Relaxed structures: Lu3Ca on amorphous HfSiO4

The learned potential PET-MAD made the oxide and the electrode by melting and quenching. DFT then relaxed the atoms toward forces of 0.1 eV/Å.

A periodic stack of oxide and electrode (Ca9Hf19Lu28O76Si19), relaxed in r2SCAN:
151
Lattice="10.5 0 0 0 10.5 0 0 0 25.5409" pbc="T T T"
O 7.965 3.467 0.032
Si 1.693 7.054 0.036
O 5.297 6.67 0.257
O 8.851 8.388 0.308
O 8.959 0.691 0.468
Hf 5.978 3.172 0.571
O 3.887 0.119 0.724
O 1.676 8.456 0.939
O 5.903 9.288 0.924
O 4.028 4.376 1.082
O 1.977 6.084 1.443
O 8.804 6.145 1.366
Hf 1.926 0.115 1.475
Si 5.446 7.756 1.478
O 6.009 1.474 1.601
Si 5.228 0.087 1.744
O 2.188 2.047 1.656
O 0.212 4.051 1.843
Si 8.993 0.78 2.072
Hf 2.164 3.941 2.246
O 4.043 7.84 2.213
Hf 8.875 4.199 2.272
O 6.5 4.101 2.409
O 6.701 7.424 2.432
O 0.047 0.374 2.514
Hf 8.524 8.036 2.502
O 8.091 10.044 2.623
O 8.668 2.223 2.679
Hf 2.179 7.445 2.941
O 0.096 7.779 3.336
O 2.299 9.588 3.299
O 5.014 10.355 3.302
O 3.992 3.363 3.54
Si 5.392 4.242 3.603
O 5.044 5.814 3.788
O 8.938 5.194 4.023
O 1.87 5.284 3.982
O 1.218 2.881 4.121
Hf 0.896 0.871 4.354
O 8.528 8.416 4.54
O 3.231 7.51 4.787
Hf 3.81 9.619 4.847
Ca 6.996 10.125 4.829
Si 10.106 8.214 4.875
O 5.917 3.61 5.029
Si 4.783 6.894 4.975
O 5.521 8.336 5.01
Si 1.504 4.153 5.118
O 2.683 0.882 5.186
O 0.456 9.467 5.414
Hf 4.166 2.381 5.518
Si 9.411 5.464 5.541
O 5.129 0.613 5.793
O 10.145 6.893 5.818
O 0.111 4.408 5.976
O 2.666 3.755 6.177
O 5.066 6.076 6.348
O 8.244 5.142 6.63
Hf 6.287 4.439 6.967
O 4.938 2.908 7.399
Ca 1.395 10.065 7.568
Lu 4.91 0.53 7.995
Lu 9.447 3.433 7.971
Ca 4.21 7.375 8.029
Lu 2.986 3.304 8.527
Lu 8.344 0.231 8.807
Lu 7.806 6.334 9.246
Lu 6.472 2.988 9.709
Lu 0.981 5.848 10.064
Lu 0.504 1.444 10.436
Lu 6.076 9.13 10.584
Lu 4.587 5.524 10.831
Lu 9.613 8.735 11.246
Lu 9.056 4.117 11.334
Lu 4.009 1.339 11.431
Lu 2.734 8.473 11.651
Lu 7.929 0.977 12.183
Lu 1.925 3.741 12.55
Lu 7.186 6.79 12.491
Lu 6.044 3.654 13.227
Lu 0.012 6.383 13.344
Lu 0.743 0.369 13.371
Lu 5.403 9.454 13.802
Lu 4.202 6.256 14.072
Lu 9.444 3.169 14.302
Lu 8.674 9.082 14.605
Lu 3.388 1.544 14.897
Lu 7.543 5.822 15.412
Lu 6.932 1.522 15.512
Ca 1.874 8.458 15.545
Ca 1.368 4.611 16.233
Lu 4.827 4.026 16.668
Ca 0.156 0.998 17
Si 2.959 1.947 17.557
Ca 4.763 9.639 17.654
Ca 8.188 3.618 18.18
O 4.05 2.999 18.489
O 1.687 1.688 18.726
O 3.225 8.596 19.28
O 4.802 0.398 19.544
O 1.577 6.329 19.846
O 7.054 2.732 19.89
Hf 5.03 2.301 20.126
O 4.226 6.24 20.104
Si 2.929 7.22 20.08
O 9.704 1.436 20.632
Hf 1.194 1.878 20.686
O 0.979 3.842 20.719
Ca 9.609 9.546 20.7
Hf 3.612 9.96 20.907
Si 0.87 5.409 21.041
O 1.383 10.122 21.143
O 3.278 1.582 21.239
O 9.819 5.878 21.197
O 7.648 10.415 21.323
O 4.388 3.952 21.401
Si 4.868 5.506 21.417
O 6.474 5.521 21.43
Hf 7.91 1.947 21.54
O 5.326 9.017 21.455
O 2.723 7.851 21.606
O 7.821 7.937 21.876
O 5.909 1.878 22.032
Si 6.801 9.195 21.996
Hf 8.174 5.945 22.286
O 1.666 5.695 22.437
O 4.279 6.285 22.733
O 0.971 1.485 22.784
O 8.428 3.767 22.838
Si 2.724 6.812 22.988
O 3.377 9.916 23.049
Hf 4.381 2.687 23.218
Hf 1.347 9.923 23.179
O 9.887 9.462 23.264
O 8.415 1.457 23.64
O 6.657 9.657 23.63
O 1.929 7.944 23.975
O 2.61 2.921 24.238
Si 8.805 2.952 24.24
O 8.287 6.312 24.216
Hf 4.757 0.003 24.294
Si 1.225 2.126 24.259
O 5.179 4.374 24.467
Hf 8.503 10.031 24.512
O 10.392 2.988 24.629
O 5.607 1.828 24.688
O 2.93 6.081 24.742
O 1.307 0.601 25.003
O 0.214 6.537 25.128
Si 4.321 5.421 25.388
Si 9.17 6.793 25.456

A periodic stack of oxide and electrode (Ca9Hf19Lu28O76Si19), relaxed in r2SCAN:
151
Lattice="10.5 0 0 0 10.5 0 0 0 25.4491" pbc="T T T"
O 1.767 3.292 0.08
Si 8.886 9.196 0.083
Hf 7.38 4.41 0.448
O 8.536 0.255 0.468
O 5.548 7.912 0.464
O 1.423 0.472 0.635
Hf 0.033 4.558 0.785
O 2.494 7.896 0.881
O 4.237 1.867 0.984
O 8.719 8.289 1.427
O 7.081 2.43 1.511
Si 7.604 0.879 1.617
Hf 2.048 2.012 1.571
O 8.729 5.408 1.655
Hf 4.786 9.252 1.687
O 5.647 4.647 1.774
O 6.252 0.057 1.958
O 0.6 6.28 2.13
O 0.307 3.012 2.199
Si 1.929 7.261 2.263
Hf 5.206 2.777 2.622
Hf 9.106 7.024 2.802
O 3.337 10.041 2.834
O 3.218 3.183 2.935
O 8.58 0.789 2.993
O 3.2 6.569 3.019
O 1.169 8.568 3.019
O 5.399 8.123 3.246
Hf 5.239 6.046 3.283
O 1.373 0.94 3.553
O 7.309 6.582 3.649
Si 1.965 9.879 3.652
Hf 10.082 2.325 3.966
O 8.729 8.748 4.136
O 5.916 4.09 4.233
O 4.793 1.736 4.349
O 8.512 3.42 4.427
Si 8.543 10.352 4.38
Hf 2.905 2.57 4.9
Hf 6.702 8.205 4.902
O 0.922 3.261 5.041
O 7.06 10.297 5.021
O 2.142 9.441 5.204
O 9.608 0.703 5.253
Si 7.128 3.618 5.255
O 5.037 6.526 5.281
Hf 3.511 7.918 5.861
O 9.702 5.782 5.957
O 5.175 9.166 6.003
Hf 5.305 0.744 6.129
O 6.834 2.25 6.072
O 3.174 4.069 6.126
O 3.151 1.169 6.311
O 7.221 4.831 6.378
Hf 1.042 4.97 6.356
O 2.067 6.662 6.444
O 7.53 7.395 6.543
Si 8.355 5.993 6.829
Lu 4.786 5.179 7.095
Lu 1.521 10.259 7.145
Ca 8.62 1.48 7.569
Ca 2.897 2.612 8.271
Ca 6.037 8.452 8.294
O 8.584 5.914 8.428
Lu 2.531 7.128 8.641
Lu 0.322 4.204 9.6
Ca 9.683 7.609 9.732
Lu 3.446 10.018 9.764
Ca 5.859 1.929 9.938
Lu 7.225 5.164 9.933
Lu 0.166 0.426 10.354
Lu 3.561 4.967 10.777
Lu 7.47 9.795 11.457
Lu 5.238 7.505 11.665
Lu 8.781 2.798 11.934
Lu 2.295 2.18 11.957
Lu 1.923 8.146 12.031
Lu 4.614 0.189 12.748
Lu 0.886 5.029 12.785
Lu 8.249 6.394 12.848
Lu 5.771 3.937 13.049
Lu 9.738 9.511 13.39
Lu 7.22 1.143 14.43
Lu 3.622 6.315 14.367
Lu 0.272 1.828 14.562
Lu 6.414 8.52 14.77
Lu 3.7 2.431 14.909
Lu 2.398 9.794 15.02
Lu 0.287 7.263 15.106
Ca 8.259 4.188 15.824
Lu 1.51 4.506 16.109
Lu 9.077 9.924 16.672
Lu 5.139 0.364 17.188
Ca 4.804 4.096 17.639
Ca 1.888 1.562 18.023
O 2.564 4.04 18.04
Ca 2.597 8.143 18.136
O 0.295 5.043 18.323
O 8.295 4.282 18.77
O 8.742 6.869 18.809
O 8.357 9.818 18.84
Si 9.4 5.432 19.092
O 5.984 0.532 19.207
Si 1.616 4.538 19.23
O 5.948 3.26 19.413
Si 7.513 0.435 19.709
O 8.216 1.868 19.824
Si 7.477 3.326 19.849
O 2.244 5.84 19.964
O 1.252 3.255 20.141
Hf 7.94 8.176 20.075
Hf 4.517 1.747 20.337
O 2.084 8.348 20.442
O 9.914 5.366 20.619
O 6.168 7.498 20.675
O 7.469 10.065 21.137
Si 2.254 6.92 21.193
O 4.024 3.51 21.252
O 7.726 3.937 21.328
Si 1.779 2.314 21.439
Hf 2.332 10.189 21.381
O 0.8 0.979 21.469
O 9.19 7.739 21.488
O 4.405 10.344 21.564
O 3.756 6.847 21.829
O 5.982 1.843 21.944
Si 9.905 6.346 21.909
Si 5.359 6.967 21.966
O 1 6.606 22.199
O 6 5.504 22.356
Hf 6.052 0.028 22.592
Si 7.484 4.751 22.691
O 1.495 3.283 22.774
O 8.843 5.621 22.938
Hf 4.826 3.495 22.984
O 5.732 7.958 23.232
O 2.233 9.427 23.177
O 3.896 1.912 23.842
O 6.842 3.78 23.857
O 3.473 4.616 23.921
Si 1.938 4.144 24.091
O 5.983 0.603 24.527
O 7.718 8.723 24.492
O 0.874 5.286 24.566
Si 6.52 7.624 24.685
O 7.059 6.132 24.879
O 10.335 8.976 24.924
Si 4.494 1.015 25.029
Hf 1.788 9.337 25.063
O 9.095 3.652 25.341
O 3.831 10.076 25.408
